Relaxed surfaces of TiSi17N24 (Pm)

Miller indices refer to the conventional cell with roughly a = 13.2 Å, b = 2.9 Å, c = 13.2 Å, beta = 120.0°. A slab's termination, or an adsorbate's site, needn't be the most stable one. Unless it was free, the lattice is the bulk crystal's, which may come from another functional.

A (10-1) slab (24 N, 17 Si and 1 Ti atoms), relaxed in r2SCAN with the first 18 atoms held:
42
Lattice="2.9184 0 0 0 13.2737 0 0 0 26.1978" pbc="T T F"
Si 1.459 3.962 10.93
N 1.459 2.234 11.088
N 0 11.091 11.118
Si 0 9.381 11.356
N 1.459 8.909 12.171
N 1.459 4.698 12.511
Si 0 12.113 12.517
N 1.459 13.054 12.52
Si 1.459 1.507 12.656
Si 0 5.187 13.336
N 0 1.949 13.458
N 0 6.919 13.487
Si 1.459 7.859 13.548
N 0 11.108 13.945
Si 1.459 10.596 14.756
N 0 4.579 14.947
N 1.459 8.869 14.956
Ti 0 2.691 15.208
N 0 5.18 7.536
Si 0 6.76 7.674
N 1.459 7.755 7.695
N 1.459 2.73 8.438
Si 0 3.777 8.472
N 1.459 10.955 8.746
Si 1.459 9.15 8.86
N 0 0.254 9.434
Si 0 11.716 9.458
Si 1.459 1.322 9.582
N 0 8.787 9.717
N 0 4.397 10.134
N 1.459 2.091 16.162
N 1.459 11.195 16.393
Si 0 5.421 16.474
Si 1.459 8.281 16.63
N 1.459 6.473 16.67
Si 0 10.854 17.248
N 0 9.043 17.343
N 0 3.963 17.595
Si 1.459 2.906 17.709
N 0 12.277 18.407
Si 1.459 0.001 18.49
N 1.459 1.575 18.752
